Relaxed surfaces of Zr3Ni6Si2 (Im-3m)

Miller indices refer to the conventional cell with roughly a = 8.5 Å. A slab's termination, or an adsorbate's site, needn't be the most stable one. Unless it was free, the lattice is the bulk crystal's, which may come from another functional.

A (110) slab (24 Ni, 8 Si and 12 Zr atoms, net moment 2.6 μB), relaxed in r2SCAN with the first 17 atoms held:
44
Lattice="7.305 0 0 -2.435 6.8872 0 0 0 25.2534" pbc="T T F"
Si 1.217 1.722 10.482
Si 3.652 5.165 10.482
Ni 0 0 11.504
Ni 4.87 0.024 11.463
Ni 6.471 2.288 11.463
Ni -1.601 4.599 11.463
Ni 0 6.863 11.463
Zr 3.803 2.476 11.789
Zr 1.067 4.411 11.789
Si 3.652 0 13.464
Ni 5.704 1.132 13.464
Zr 1.067 1.509 13.464
Si -1.217 3.444 13.464
Zr 3.803 5.378 13.464
Ni -0.834 5.755 13.464
Zr 3.803 2.476 15.14
Zr 1.067 4.411 15.14
Si 3.652 0 7.441
Si -1.217 3.444 7.441
Zr 1.371 1.939 7.623
Ni 4.084 2.278 7.599
Ni 0.786 4.61 7.599
Zr 3.499 4.949 7.623
Zr 5.966 0.947 9.137
Zr -1.096 5.94 9.137
Ni 2.435 3.444 9.387
Ni 3.245 1.13 9.506
Ni -0.016 3.436 9.506
Ni 4.886 3.451 9.506
Ni 1.625 5.757 9.506
Ni 0 0 15.421
Ni 4.88 0.022 15.477
Ni 6.476 2.279 15.477
Ni -1.606 4.609 15.477
Ni -0.01 6.865 15.477
Si 1.218 1.723 16.527
Si 3.652 5.164 16.527
Ni 3.391 1.22 17.359
Ni 4.85 3.284 17.359
Ni 2.435 3.444 17.362
Ni 0.02 3.604 17.359
Ni 1.479 5.667 17.359
Zr 5.938 0.967 17.633
Zr -1.068 5.921 17.633

A (100) slab (36 Ni, 12 Si and 18 Zr atoms, net moment 4.1 μB), relaxed in r2SCAN with the first 22 atoms held:
66
Lattice="8.4351 0 0 0 8.4351 0 0 0 26.2663" pbc="T T F"
Ni 4.218 1.386 11.718
Ni 1.386 4.218 11.718
Ni 7.049 4.218 11.718
Ni 4.218 7.049 11.718
Zr 4.218 4.218 12.179
Si 2.109 2.109 12.44
Si 6.326 2.109 12.44
Si 2.109 6.326 12.44
Si 6.326 6.326 12.44
Zr 0 0 12.701
Ni 2.831 0 13.162
Ni 5.604 0 13.162
Ni 0 2.831 13.162
Ni 0 5.604 13.162
Ni 1.386 1.386 14.549
Ni 7.049 1.386 14.549
Zr 4.218 1.848 14.549
Zr 1.848 4.218 14.549
Zr 6.587 4.218 14.549
Zr 4.218 6.587 14.549
Ni 1.386 7.049 14.549
Ni 7.049 7.049 14.549
Ni 2.87 0 7.694
Ni 5.565 0 7.694
Ni 0 2.87 7.694
Ni 0 5.565 7.694
Zr 0 0 8.172
Si 2.006 2.006 8.237
Si 6.429 2.006 8.237
Si 2.006 6.429 8.237
Si 6.429 6.429 8.237
Zr 4.218 4.218 8.499
Ni 4.218 1.573 8.849
Ni 1.573 4.218 8.849
Ni 6.862 4.218 8.849
Ni 4.218 6.862 8.849
Zr 2.403 0 10.298
Zr 6.032 0 10.298
Zr 0 2.403 10.298
Ni 2.836 2.836 10.336
Ni 5.6 2.836 10.336
Ni 2.836 5.6 10.336
Ni 5.6 5.6 10.336
Zr 0 6.032 10.298
Ni 2.822 0 15.908
Ni 5.613 0 15.908
Ni 0 2.822 15.908
Ni 0 5.613 15.908
Zr 0 0 16.416
Si 2.107 2.107 16.686
Si 6.328 2.107 16.686
Si 2.107 6.328 16.686
Si 6.328 6.328 16.686
Zr 4.218 4.218 16.97
Ni 4.218 1.327 17.396
Ni 1.327 4.218 17.396
Ni 7.108 4.218 17.396
Ni 4.218 7.108 17.396
Zr 2.364 0 18.613
Zr 6.071 0 18.613
Zr 0 2.364 18.613
Zr 0 6.071 18.613
Ni 2.859 2.859 18.741
Ni 5.576 2.859 18.741
Ni 2.859 5.576 18.741
Ni 5.576 5.576 18.741

A (211) slab (36 Ni, 12 Si and 18 Zr atoms, net moment 6.5 μB), relaxed in r2SCAN with the first 22 atoms held:
66
Lattice="7.305 0 0 0 11.929 0 0 0 24.3873" pbc="T T F"
Ni 2.435 2.002 10.944
Ni 2.435 9.927 10.944
Si 3.652 0 10.968
Ni 0 1.961 10.968
Ni 4.87 2.002 10.991
Si 3.652 5.964 10.968
Ni 4.87 9.927 10.991
Ni 0 9.968 10.968
Zr 5.937 4.289 11.935
Zr 5.937 7.64 11.935
Ni 5.704 0 12.099
Ni 3.269 3.963 12.123
Ni 3.269 7.966 12.123
Zr 1.067 0 12.476
Si 1.217 2.982 12.689
Si 1.217 8.947 12.689
Zr 1.368 5.964 12.902
Ni 6.471 2.002 13.255
Ni 4.036 5.964 13.279
Ni 6.471 9.927 13.255
Zr 3.803 1.676 13.444
Zr 3.803 10.253 13.444
Si 1.365 0 7.644
Ni 4.787 4.06 7.633
Ni 7.248 4.057 7.625
Ni 4.787 7.869 7.633
Ni 7.248 7.872 7.625
Si 1.141 5.964 7.671
Ni 2.346 3.914 7.75
Ni 2.346 8.015 7.75
Zr 3.471 1.666 8.543
Zr 3.471 10.263 8.543
Ni 0.856 1.997 8.597
Ni 3.288 5.964 8.571
Ni 0.856 9.932 8.597
Zr 5.915 5.964 9.029
Si 6.072 2.959 9.209
Si 6.072 8.97 9.209
Zr 6.261 0 9.416
Ni 4.027 3.963 9.848
Ni 4.027 7.966 9.848
Ni 1.561 0 9.914
Zr 1.36 4.282 10.018
Zr 1.36 7.647 10.018
Si 6.108 0 14.395
Ni 2.481 4.006 14.365
Ni 4.858 3.982 14.423
Si 6.106 5.964 14.35
Ni 2.481 7.923 14.365
Ni 4.858 7.947 14.423
Ni 0.01 3.945 14.458
Ni 0.01 7.984 14.458
Zr 1.088 1.732 15.376
Zr 1.088 10.197 15.376
Ni 5.679 2.03 15.577
Ni 5.679 9.899 15.577
Ni 0.709 5.964 15.713
Zr 3.49 5.964 15.926
Zr 4.008 0 16.239
Si 3.587 2.867 16.183
Si 3.587 9.062 16.183
Ni 6.687 0 16.552
Ni 1.602 3.993 16.573
Ni 1.602 7.936 16.573
Zr 6.25 4.272 16.712
Zr 6.25 7.657 16.712

A (310) slab (48 Ni, 16 Si and 24 Zr atoms, net moment 3.7 μB), relaxed in r2SCAN with the first 36 atoms held:
88
Lattice="8.4351 0 0 -4.2175 13.337 0 0 0 25.7067" pbc="T T F"
Ni 0 11.546 11.044
Ni 2.831 2.649 11.063
Ni 5.604 2.649 11.063
Ni 4.218 7.088 11.081
Zr 0 3.087 11.209
Zr 4.218 9.92 11.539
Ni 1.386 0.895 11.94
Ni 7.049 0.895 11.94
Zr 2.37 5.335 11.958
Zr 6.065 5.335 11.958
Ni -1.386 9.774 11.977
Ni 1.386 9.774 11.977
Si -2.109 12.003 11.958
Si 2.109 12.003 11.958
Zr 4.218 0.749 12.377
Zr 0 7.583 12.707
Ni 4.218 3.581 12.835
Ni 2.831 8.021 12.853
Ni 5.604 8.021 12.853
Ni 4.218 12.46 12.872
Si 2.109 2.667 13.292
Si 6.326 2.667 13.292
Ni 0 1.754 13.749
Ni 4.218 6.212 13.712
Ni -2.831 10.651 13.73
Ni 2.831 10.651 13.73
Zr 0 11.089 13.876
Zr 0 4.585 14.206
Zr 1.848 0 14.625
Zr 6.587 0 14.625
Ni 2.831 4.44 14.644
Ni 5.604 4.44 14.644
Si -2.109 6.669 14.625
Si 2.109 6.669 14.625
Ni -1.386 8.898 14.607
Ni 1.386 8.898 14.607
Ni 0 0.763 7.745
Si -2.148 13.201 8.019
Si 2.148 13.201 8.019
Ni -1.377 8.11 8.474
Ni 1.377 8.11 8.474
Ni 0 12.562 8.467
Ni 0 3.429 8.558
Zr 4.218 8.298 8.693
Zr 4.218 1.937 8.892
Ni 1.579 1.799 9.213
Ni 6.856 1.799 9.213
Si 2.004 4.094 9.325
Si 6.431 4.094 9.325
Ni 2.853 6.196 9.312
Ni 5.582 6.196 9.312
Zr -1.819 10.664 9.338
Zr 1.819 10.664 9.338
Zr 0 6.11 9.658
Zr 4.218 12.906 10.005
Ni 4.218 4.396 10.11
Ni 2.847 0.026 10.214
Ni 5.588 0.026 10.214
Ni 0 8.977 10.21
Si -2.1 7.979 10.617
Si 2.1 7.979 10.617
Zr 4.218 8.738 15.067
Zr 4.218 2.263 15.391
Ni 1.357 2.659 15.535
Ni 7.078 2.659 15.535
Ni 0 7.153 15.499
Ni 4.218 11.56 15.477
Si -2.109 10.674 15.966
Si 2.109 10.674 15.966
Ni 0 9.681 16.383
Ni 0 0.921 16.535
Ni -1.348 5.369 16.48
Ni 1.348 5.369 16.48
Zr 4.218 5.734 16.478
Zr 0 12.502 16.944
Ni 2.854 3.605 17.192
Ni 5.581 3.605 17.192
Zr -1.802 7.997 17.157
Zr 1.802 7.997 17.157
Si 2.196 1.257 17.272
Si 6.239 1.257 17.272
Ni -2.834 12.458 17.265
Ni 2.834 12.458 17.265
Zr 0 3.424 17.579
Zr 4.218 10.337 17.88
Ni 4.218 1.833 18.016
Ni -1.399 10.513 18.118
Ni 1.399 10.513 18.118
